Relaxed structures: CdIn11Al4Sb16

A second Cd atom was put on In sites at different distances from the first, in Cd-doped In3AlSb4. All runs used one cell of 32 atoms, in which the atoms and the lattice relaxed.

CdIn11Al4Sb16 (I-4), relaxed in r2SCAN:
{"group": "I-4", "cell": {"a": 9.097, "c": 25.932}, "sites": [["Al", "8g", 0.2483, 0.7491, 0.1249], ["Cd", "2b", 0, 0, 0.5], ["In", "2a", 0, 0, 0], ["In", "2c", 0, 0.5, 0.25], ["In", "2d", 0, 0.5, 0.75], ["In", "4e", 0, 0, 0.2513], ["In", "4f", 0, 0.5, 0.0015], ["In", "8g", 0.2484, 0.7484, 0.3756], ["Sb", "8g", 0.0101, 0.7517, 0.1861], ["Sb", "8g", 0.0101, 0.7488, 0.6847], ["Sb", "8g", 0.0105, 0.2509, 0.9357], ["Sb", "8g", 0.0112, 0.2471, 0.4354]]}

CdIn11Al4Sb16 (I-4), relaxed in PBEsol:
{"group": "I-4", "cell": {"a": 9.047, "c": 25.792}, "sites": [["Al", "8g", 0.2481, 0.7489, 0.1247], ["Cd", "2b", 0, 0, 0.5], ["In", "2a", 0, 0, 0], ["In", "2c", 0, 0.5, 0.25], ["In", "2d", 0, 0.5, 0.75], ["In", "4e", 0, 0, 0.2514], ["In", "4f", 0, 0.5, 0.0016], ["In", "8g", 0.248, 0.7483, 0.3756], ["Sb", "8g", 0.0098, 0.7517, 0.1861], ["Sb", "8g", 0.0099, 0.2511, 0.9357], ["Sb", "8g", 0.0099, 0.7487, 0.6847], ["Sb", "8g", 0.0108, 0.2462, 0.4358]]}

CdIn5Al2Sb8 (C2), close pair, relaxed in r2SCAN:
{"group": "C2", "cell": {"a": 12.782, "b": 26.212, "c": 8.999, "beta": 134.75}, "sites": [["Al", "4c", 0.25, 0.5003, 0.9966], ["Al", "4c", 0.25, 0.2503, 0.502], ["Cd", "2a", 0, 0.6264, 0], ["Cd", "2b", 0, 0.1264, 0.5], ["In", "2a", 0, 0.1249, 0], ["In", "2a", 0, 0.3764, 0], ["In", "2a", 0, 0.8739, 0], ["In", "2b", 0, 0.3739, 0.5], ["In", "2b", 0, 0.6249, 0.5], ["In", "2b", 0, 0.8764, 0.5], ["In", "4c", 0.25, 0.0004, 0.4972], ["In", "4c", 0.25, 0.7499, 0.0023], ["Sb", "4c", 0.0101, 0.3104, 0.2575], ["Sb", "4c", 0.0102, 0.8104, 0.2628], ["Sb", "4c", 0.0103, 0.5598, 0.7628], ["Sb", "4c", 0.0103, 0.0598, 0.7577], ["Sb", "4c", 0.25, 0.4378, 0.7603], ["Sb", "4c", 0.25, 0.9403, 0.7607], ["Sb", "4c", 0.25, 0.6898, 0.2609], ["Sb", "4c", 0.25, 0.6892, 0.7393]]}

CdIn5Al2Sb8 (C2), close pair, relaxed in PBEsol:
{"group": "C2", "cell": {"a": 12.71, "b": 26.062, "c": 8.95, "beta": 134.76}, "sites": [["Al", "4c", 0.25, 0.7501, 0.5025], ["Al", "4c", 0.25, 0.0006, 0.9966], ["Cd", "2a", 0, 0.1265, 0], ["Cd", "2b", 0, 0.6265, 0.5], ["In", "2a", 0, 0.3739, 0], ["In", "2a", 0, 0.6246, 0], ["In", "2a", 0, 0.8765, 0], ["In", "2b", 0, 0.1246, 0.5], ["In", "2b", 0, 0.3765, 0.5], ["In", "2b", 0, 0.8739, 0.5], ["In", "4c", 0.25, 0.2498, 0.0024], ["In", "4c", 0.25, 0.5006, 0.4971], ["Sb", "4c", 0.0098, 0.0602, 0.7637], ["Sb", "4c", 0.0098, 0.8103, 0.2571], ["Sb", "4c", 0.0098, 0.5602, 0.7559], ["Sb", "4c", 0.0098, 0.3103, 0.2626], ["Sb", "4c", 0.25, 0.9379, 0.76], ["Sb", "4c", 0.25, 0.189, 0.7396], ["Sb", "4c", 0.25, 0.9404, 0.2396], ["Sb", "4c", 0.25, 0.1891, 0.2603]]}

CdIn5Al2Sb8 (P-4), middle pair, relaxed in r2SCAN:
{"group": "P-4", "cell": {"a": 6.387, "c": 13.127}, "sites": [["Al", "2g", 0, 0.5, 0.7498], ["Cd", "1d", 0.5, 0.5, 0.5], ["In", "1a", 0, 0, 0], ["In", "1b", 0, 0, 0.5], ["In", "1c", 0.5, 0.5, 0], ["In", "2g", 0, 0.5, 0.251], ["Sb", "4h", 0.2402, 0.2607, 0.8712], ["Sb", "4h", 0.2413, 0.7374, 0.6295]]}

CdIn5Al2Sb8 (P-4), middle pair, relaxed in PBEsol:
{"group": "P-4", "cell": {"a": 6.348, "c": 13.058}, "sites": [["Al", "2g", 0, 0.5, 0.7494], ["Cd", "1d", 0.5, 0.5, 0.5], ["In", "1a", 0, 0, 0], ["In", "1b", 0, 0, 0.5], ["In", "1c", 0.5, 0.5, 0], ["In", "2g", 0, 0.5, 0.2512], ["Sb", "4h", 0.2405, 0.2603, 0.8711], ["Sb", "4h", 0.2426, 0.7369, 0.6286]]}

CdIn5Al2Sb8 (I-4), far pair, relaxed in r2SCAN:
{"group": "I-4", "cell": {"a": 9.077, "c": 25.996}, "sites": [["Al", "8g", 0.2476, 0.7507, 0.125], ["Cd", "2b", 0, 0, 0.5], ["Cd", "2c", 0, 0.5, 0.25], ["In", "2a", 0, 0, 0], ["In", "2d", 0, 0.5, 0.75], ["In", "4e", 0, 0, 0.2499], ["In", "4f", 0, 0.5, 0.0024], ["In", "8g", 0.2474, 0.2503, 0.125], ["Sb", "8g", 0.01, 0.2522, 0.9363], ["Sb", "8g", 0.0103, 0.7498, 0.6851], ["Sb", "8g", 0.0106, 0.7486, 0.186], ["Sb", "8g", 0.0108, 0.2463, 0.4347]]}

CdIn5Al2Sb8 (I-4), far pair, relaxed in PBEsol:
{"group": "I-4", "cell": {"a": 9.027, "c": 25.831}, "sites": [["Al", "8g", 0.2474, 0.7505, 0.1249], ["Cd", "2b", 0, 0, 0.5], ["Cd", "2c", 0, 0.5, 0.25], ["In", "2a", 0, 0, 0], ["In", "2d", 0, 0.5, 0.75], ["In", "4e", 0, 0, 0.2497], ["In", "4f", 0, 0.5, 0.0026], ["In", "8g", 0.2471, 0.2501, 0.125], ["Sb", "8g", 0.0097, 0.2524, 0.9363], ["Sb", "8g", 0.01, 0.75, 0.6851], ["Sb", "8g", 0.0102, 0.7476, 0.1863], ["Sb", "8g", 0.0103, 0.2453, 0.435]]}
